Relaxed structures from a DFT study of the fcc Cu(111) / 14.9 O atoms per nm² / hcp Ru(0001) junction

They can include metastable forms and reference structures, such as a clean host or a free molecule. Learned potentials proposed many of the starting structures, and made any amorphous part.

One of the parted halves (O8Ru60), relaxed in r2SCAN with the first 24 atoms held:
68
Lattice="9.2423 0 0 -4.6212 8.0041 0 0 0 34" pbc="T T F"
Ru -0.246 0.82 24.437
Ru 4.375 0.82 24.437
Ru 2.065 2.154 24.437
Ru 6.686 2.154 24.437
Ru -0.246 3.488 24.437
Ru 4.375 3.488 24.437
Ru -2.556 4.822 24.437
Ru 2.065 4.822 24.437
Ru -0.246 6.156 24.437
Ru 4.375 6.156 24.437
Ru -2.556 7.49 24.437
Ru 2.065 7.49 24.437
Ru 1.295 0.82 26.584
Ru 5.916 0.82 26.584
Ru -1.016 2.154 26.584
Ru 3.605 2.154 26.584
Ru 1.295 3.488 26.584
Ru 5.916 3.488 26.584
Ru -1.016 4.822 26.584
Ru 3.605 4.822 26.584
Ru -3.327 6.156 26.584
Ru 1.295 6.156 26.584
Ru -1.016 7.49 26.584
Ru 3.605 7.49 26.584
O 7.391 0.82 16.542
O 0.67 2.244 16.615
O -1.851 3.646 16.564
O 2.769 5.999 16.565
O -3.95 7.398 16.615
O 4.435 0.82 16.774
O 4.391 3.521 16.787
O -0.23 6.124 16.789
Ru -1.047 2.235 17.734
Ru 3.576 7.409 17.734
Ru 1.278 0.82 17.906
Ru 6.034 0.82 17.954
Ru 3.628 2.141 18.007
Ru 5.984 3.552 17.984
Ru -1.069 4.811 17.998
Ru 3.551 4.832 17.998
Ru 1.363 6.093 17.986
Ru -0.994 7.504 18.007
Ru 1.287 3.374 18.085
Ru -3.336 6.269 18.086
Ru -0.224 0.82 20.143
Ru 6.675 2.15 20.11
Ru 2.085 2.16 20.147
Ru -0.247 3.505 20.126
Ru 4.374 6.138 20.127
Ru -2.536 7.484 20.148
Ru 2.054 7.494 20.111
Ru 4.353 0.82 20.18
Ru 4.371 3.466 20.191
Ru -2.549 4.812 20.16
Ru 2.072 4.831 20.16
Ru -0.25 6.179 20.191
Ru -1.02 2.158 22.245
Ru 3.601 7.486 22.245
Ru 1.297 0.82 22.297
Ru 5.926 0.82 22.321
Ru 3.614 2.146 22.325
Ru 1.3 3.483 22.334
Ru 5.925 3.492 22.311
Ru -1.014 4.826 22.295
Ru 3.607 4.818 22.296
Ru -3.321 6.161 22.334
Ru 1.304 6.152 22.311
Ru -1.007 7.498 22.325

One of the parted halves (Cu65O4), relaxed in r2SCAN with the first 26 atoms held:
69
Lattice="9.2423 0 0 -4.6212 8.0041 0 0 0 34" pbc="T T F"
Cu 5.332 0.205 6.5
Cu 2.844 0.821 6.5
Cu 0.355 1.437 6.5
Cu 7.109 2.052 6.5
Cu 4.621 2.668 6.5
Cu 2.133 3.284 6.5
Cu -0.355 3.899 6.5
Cu 6.399 4.515 6.5
Cu 3.91 5.131 6.5
Cu 1.422 5.747 6.5
Cu -1.066 6.362 6.5
Cu -3.555 6.978 6.5
Cu 3.199 7.594 6.5
Cu 1.422 0.41 8.544
Cu 8.176 1.026 8.544
Cu 5.688 1.642 8.544
Cu 3.199 2.258 8.544
Cu 0.711 2.873 8.544
Cu -1.777 3.489 8.544
Cu 4.977 4.105 8.544
Cu 2.488 4.72 8.544
Cu 0 5.336 8.544
Cu -2.488 5.952 8.544
Cu 4.266 6.567 8.544
Cu 1.777 7.183 8.544
Cu -0.711 7.799 8.544
Cu 6.751 0.607 10.579
Cu 4.262 1.231 10.587
Cu 1.767 1.84 10.588
Cu -0.714 2.45 10.577
Cu 6.032 3.075 10.577
Cu 3.553 3.685 10.579
Cu 1.062 4.307 10.579
Cu -1.422 4.924 10.578
Cu 5.325 5.534 10.579
Cu 2.839 6.151 10.571
Cu 0.346 6.767 10.58
Cu -2.134 7.378 10.587
Cu 4.618 8.002 10.579
Cu 5.314 0.202 12.613
Cu 2.837 0.816 12.602
Cu 7.086 2.039 12.596
Cu 2.131 3.267 12.613
Cu -0.346 3.883 12.597
Cu 6.395 4.527 12.596
Cu 3.892 5.126 12.611
Cu 1.422 5.751 12.611
Cu -3.554 6.98 12.612
Cu 3.198 7.578 12.611
Cu 0.332 1.42 12.658
Cu 4.615 2.685 12.658
Cu -1.052 6.347 12.66
Cu -1.784 3.483 14.539
Cu 2.527 4.72 14.624
Cu 4.231 6.596 14.625
Cu 1.752 7.135 14.626
Cu 1.36 0.416 14.689
Cu 8.201 1.029 14.693
Cu 5.658 1.711 14.696
Cu 3.234 2.291 14.688
Cu 0.653 2.806 14.699
Cu 4.963 4.066 14.693
Cu -0.03 5.352 14.694
Cu -2.417 5.929 14.697
Cu -0.704 7.739 14.691
O 6.718 0.594 15.731
O 1.09 4.285 15.731
O 5.329 5.57 15.732
O 2.833 0.817 15.757

One of the parted halves (O7Ru60), relaxed in r2SCAN with the first 24 atoms held:
67
Lattice="9.2423 0 0 -4.6212 8.0041 0 0 0 34" pbc="T T F"
Ru -0.246 0.82 24.437
Ru 4.375 0.82 24.437
Ru 2.065 2.154 24.437
Ru 6.686 2.154 24.437
Ru -0.246 3.488 24.437
Ru 4.375 3.488 24.437
Ru -2.556 4.822 24.437
Ru 2.065 4.822 24.437
Ru -0.246 6.156 24.437
Ru 4.375 6.156 24.437
Ru -2.556 7.49 24.437
Ru 2.065 7.49 24.437
Ru 1.295 0.82 26.584
Ru 5.916 0.82 26.584
Ru -1.016 2.154 26.584
Ru 3.605 2.154 26.584
Ru 1.295 3.488 26.584
Ru 5.916 3.488 26.584
Ru -1.016 4.822 26.584
Ru 3.605 4.822 26.584
Ru -3.327 6.156 26.584
Ru 1.295 6.156 26.584
Ru -1.016 7.49 26.584
Ru 3.605 7.49 26.584
O 2.837 6.158 16.579
O 4.487 0.788 16.724
O -0.35 0.821 16.777
O 1.963 2.205 16.756
O 4.381 3.555 16.776
O -2.562 4.892 16.756
O -0.183 6.112 16.772
Ru 3.599 2.144 17.922
Ru 1.276 0.767 17.955
Ru -1.067 2.157 18.034
Ru 1.252 3.485 18.034
Ru 5.96 3.487 17.966
Ru -0.983 4.767 17.977
Ru 3.562 4.899 17.988
Ru 1.39 6.115 17.978
Ru -3.303 6.191 18.03
Ru 3.559 7.404 17.973
Ru -1.005 7.496 17.966
Ru 5.918 0.849 18.056
Ru 4.364 0.816 20.138
Ru 2.072 2.146 20.134
Ru 6.689 2.165 20.13
Ru -0.252 3.487 20.118
Ru 4.389 3.463 20.148
Ru 2.063 4.808 20.134
Ru 4.383 6.154 20.121
Ru -2.55 7.5 20.089
Ru 2.064 7.486 20.113
Ru -0.233 0.837 20.177
Ru -2.558 4.81 20.157
Ru -0.273 6.146 20.163
Ru 1.304 0.812 22.3
Ru 5.919 0.819 22.331
Ru -1.017 2.153 22.326
Ru 3.607 2.15 22.281
Ru 1.3 3.482 22.332
Ru 5.922 3.486 22.305
Ru -1.012 4.816 22.279
Ru 3.61 4.819 22.296
Ru 1.301 6.147 22.278
Ru -3.319 6.16 22.331
Ru -1.013 7.492 22.323
Ru 3.609 7.484 22.263

One of the parted halves (Cu65O3), relaxed in r2SCAN with the first 26 atoms held:
68
Lattice="9.2423 0 0 -4.6212 8.0041 0 0 0 34" pbc="T T F"
Cu 5.332 0.205 6.5
Cu 2.844 0.821 6.5
Cu 0.355 1.437 6.5
Cu 7.109 2.052 6.5
Cu 4.621 2.668 6.5
Cu 2.133 3.284 6.5
Cu -0.355 3.899 6.5
Cu 6.399 4.515 6.5
Cu 3.91 5.131 6.5
Cu 1.422 5.747 6.5
Cu -1.066 6.362 6.5
Cu -3.555 6.978 6.5
Cu 3.199 7.594 6.5
Cu 1.422 0.41 8.544
Cu 8.176 1.026 8.544
Cu 5.688 1.642 8.544
Cu 3.199 2.258 8.544
Cu 0.711 2.873 8.544
Cu -1.777 3.489 8.544
Cu 4.977 4.105 8.544
Cu 2.488 4.72 8.544
Cu 0 5.336 8.544
Cu -2.488 5.952 8.544
Cu 4.266 6.567 8.544
Cu 1.777 7.183 8.544
Cu -0.711 7.799 8.544
Cu 6.753 0.61 10.58
Cu 4.261 1.232 10.584
Cu 1.769 1.841 10.58
Cu -0.715 2.453 10.571
Cu 6.033 3.071 10.584
Cu 3.555 3.687 10.584
Cu 1.059 4.309 10.583
Cu -1.423 4.921 10.583
Cu 5.327 5.54 10.579
Cu 2.844 6.156 10.572
Cu 0.347 6.765 10.583
Cu -2.144 7.386 10.572
Cu 4.617 7.999 10.581
Cu 5.335 0.208 12.605
Cu 2.84 0.821 12.603
Cu 0.336 1.43 12.634
Cu 7.097 2.05 12.603
Cu 2.125 3.266 12.604
Cu -0.346 3.874 12.613
Cu 6.38 4.518 12.605
Cu 3.904 5.123 12.603
Cu 1.425 5.768 12.612
Cu -1.102 6.355 12.613
Cu -3.56 6.986 12.634
Cu 3.201 7.582 12.634
Cu 4.615 2.665 12.678
Cu 1.418 0.375 14.65
Cu -1.756 3.51 14.569
Cu 2.443 4.729 14.568
Cu -0.009 5.332 14.586
Cu 4.228 6.574 14.649
Cu -0.713 7.755 14.572
Cu 8.195 1.042 14.65
Cu 5.637 1.683 14.71
Cu 3.255 2.268 14.709
Cu 0.659 2.935 14.718
Cu 4.952 4.038 14.71
Cu -2.418 5.954 14.718
Cu 1.735 7.106 14.716
O 6.737 0.616 15.748
O 1.783 1.85 15.748
O 5.322 5.523 15.748

One of the parted halves (O8Ru60), relaxed in r2SCAN with the first 24 atoms held:
68
Lattice="9.2423 0 0 -4.6212 8.0041 0 0 0 34" pbc="T T F"
Ru -0.246 0.82 24.437
Ru 4.375 0.82 24.437
Ru 2.065 2.154 24.437
Ru 6.686 2.154 24.437
Ru -0.246 3.488 24.437
Ru 4.375 3.488 24.437
Ru -2.556 4.822 24.437
Ru 2.065 4.822 24.437
Ru -0.246 6.156 24.437
Ru 4.375 6.156 24.437
Ru -2.556 7.49 24.437
Ru 2.065 7.49 24.437
Ru 1.295 0.82 26.584
Ru 5.916 0.82 26.584
Ru -1.016 2.154 26.584
Ru 3.605 2.154 26.584
Ru 1.295 3.488 26.584
Ru 5.916 3.488 26.584
Ru -1.016 4.822 26.584
Ru 3.605 4.822 26.584
Ru -3.327 6.156 26.584
Ru 1.295 6.156 26.584
Ru -1.016 7.49 26.584
Ru 3.605 7.49 26.584
O 0.501 4.731 16.578
O -1.918 6.156 16.637
O 3.011 6.156 16.558
O 0.5 7.582 16.578
O -0.234 0.777 16.792
O 6.65 2.102 16.759
O 2.029 2.205 16.759
O 4.387 3.531 16.792
Ru 1.39 6.156 17.732
Ru -1.009 4.815 17.871
Ru -1.009 7.498 17.871
Ru 5.844 0.747 17.983
Ru 1.32 0.835 18.007
Ru -1.058 2.154 17.995
Ru 3.563 2.155 17.995
Ru 5.941 3.474 18.007
Ru 1.223 3.561 17.983
Ru 3.638 4.907 17.995
Ru 3.638 7.405 17.995
Ru -3.192 6.156 18.113
Ru 4.39 0.834 20.122
Ru -0.231 3.474 20.122
Ru 2.08 4.813 20.113
Ru -0.252 6.156 20.131
Ru 2.08 7.499 20.113
Ru -0.23 0.843 20.161
Ru 2.086 2.136 20.188
Ru 6.707 2.173 20.188
Ru 4.391 3.466 20.16
Ru -2.567 4.808 20.16
Ru 4.374 6.156 20.174
Ru -2.567 7.505 20.16
Ru 1.308 6.156 22.24
Ru 1.299 0.827 22.31
Ru 5.916 0.818 22.324
Ru -1.016 2.156 22.327
Ru 3.605 2.152 22.327
Ru 1.295 3.49 22.324
Ru 5.92 3.481 22.31
Ru -1.006 4.817 22.279
Ru 3.614 4.822 22.3
Ru -3.317 6.156 22.336
Ru -1.006 7.496 22.279
Ru 3.614 7.49 22.3

One of the parted halves (Cu65O4), relaxed in r2SCAN with the first 26 atoms held:
69
Lattice="9.2423 0 0 -4.6212 8.0041 0 0 0 34" pbc="T T F"
Cu 5.332 0.205 6.5
Cu 2.844 0.821 6.5
Cu 0.355 1.437 6.5
Cu 7.109 2.052 6.5
Cu 4.621 2.668 6.5
Cu 2.133 3.284 6.5
Cu -0.355 3.899 6.5
Cu 6.399 4.515 6.5
Cu 3.91 5.131 6.5
Cu 1.422 5.747 6.5
Cu -1.066 6.362 6.5
Cu -3.555 6.978 6.5
Cu 3.199 7.594 6.5
Cu 1.422 0.41 8.544
Cu 8.176 1.026 8.544
Cu 5.688 1.642 8.544
Cu 3.199 2.258 8.544
Cu 0.711 2.873 8.544
Cu -1.777 3.489 8.544
Cu 4.977 4.105 8.544
Cu 2.488 4.72 8.544
Cu 0 5.336 8.544
Cu -2.488 5.952 8.544
Cu 4.266 6.567 8.544
Cu 1.777 7.183 8.544
Cu -0.711 7.799 8.544
Cu 6.753 0.608 10.577
Cu 4.263 1.23 10.58
Cu 1.768 1.843 10.58
Cu -0.716 2.453 10.578
Cu 6.029 3.071 10.582
Cu 3.554 3.685 10.582
Cu 1.06 4.31 10.589
Cu -1.43 4.925 10.578
Cu 5.324 5.533 10.589
Cu 2.84 6.159 10.577
Cu 0.351 6.764 10.574
Cu -2.137 7.379 10.575
Cu 4.62 7.995 10.574
Cu 5.339 0.207 12.588
Cu 2.834 0.819 12.589
Cu 0.344 1.445 12.631
Cu 7.103 2.057 12.61
Cu 2.109 3.262 12.612
Cu -0.353 3.881 12.606
Cu 6.392 4.497 12.62
Cu 3.888 5.119 12.606
Cu 1.413 5.759 12.631
Cu -1.071 6.339 12.623
Cu -3.555 6.978 12.625
Cu 3.212 7.591 12.625
Cu 4.605 2.664 12.667
Cu -0.704 7.787 14.549
Cu 1.409 0.372 14.616
Cu 8.242 1.015 14.648
Cu -1.788 3.448 14.627
Cu 2.447 4.682 14.583
Cu 4.217 6.566 14.642
Cu 5.652 1.68 14.683
Cu 3.252 2.271 14.685
Cu 4.939 4.039 14.697
Cu 0.048 5.373 14.681
Cu -2.421 5.973 14.684
Cu 1.745 7.126 14.685
O 6.755 0.62 15.726
Cu 0.766 2.881 15.652
O 5.335 5.527 15.721
O 2.013 1.605 15.886
O -0.556 4.083 15.877

One of the parted halves (O7Ru60), relaxed in r2SCAN with the first 24 atoms held:
67
Lattice="9.2423 0 0 -4.6212 8.0041 0 0 0 34" pbc="T T F"
Ru -0.246 0.82 24.437
Ru 4.375 0.82 24.437
Ru 2.065 2.154 24.437
Ru 6.686 2.154 24.437
Ru -0.246 3.488 24.437
Ru 4.375 3.488 24.437
Ru -2.556 4.822 24.437
Ru 2.065 4.822 24.437
Ru -0.246 6.156 24.437
Ru 4.375 6.156 24.437
Ru -2.556 7.49 24.437
Ru 2.065 7.49 24.437
Ru 1.295 0.82 26.584
Ru 5.916 0.82 26.584
Ru -1.016 2.154 26.584
Ru 3.605 2.154 26.584
Ru 1.295 3.488 26.584
Ru 5.916 3.488 26.584
Ru -1.016 4.822 26.584
Ru 3.605 4.822 26.584
Ru -3.327 6.156 26.584
Ru 1.295 6.156 26.584
Ru -1.016 7.49 26.584
Ru 3.605 7.49 26.584
O 0.554 4.786 16.6
O -1.932 6.157 16.639
O 0.554 7.526 16.6
O -0.263 0.716 16.808
O 6.633 2.088 16.754
O 2.012 2.22 16.755
O 4.358 3.592 16.81
Ru 1.364 6.156 17.836
Ru -1.017 4.806 17.859
Ru -1.017 7.507 17.859
Ru 5.845 0.732 17.997
Ru 1.331 0.831 17.997
Ru -1.068 2.151 17.979
Ru 3.554 2.156 17.98
Ru 5.953 3.477 17.997
Ru 1.224 3.576 17.997
Ru 3.627 4.922 18.027
Ru 3.628 7.391 18.027
Ru -3.217 6.156 18.114
Ru -0.237 0.827 20.134
Ru 4.383 0.838 20.122
Ru -0.239 3.469 20.122
Ru 4.384 3.481 20.134
Ru 2.082 4.813 20.133
Ru -0.235 6.156 20.12
Ru 2.082 7.499 20.132
Ru 2.084 2.135 20.184
Ru 6.705 2.174 20.184
Ru -2.562 4.813 20.156
Ru 4.363 6.156 20.178
Ru -2.562 7.499 20.156
Ru 1.298 0.825 22.3
Ru 5.915 0.821 22.324
Ru -1.016 2.152 22.321
Ru 3.605 2.156 22.32
Ru 1.294 3.487 22.324
Ru 5.919 3.483 22.3
Ru -1.007 4.816 22.279
Ru 3.614 4.821 22.309
Ru -3.318 6.156 22.335
Ru 1.308 6.156 22.253
Ru -1.007 7.496 22.279
Ru 3.614 7.491 22.309
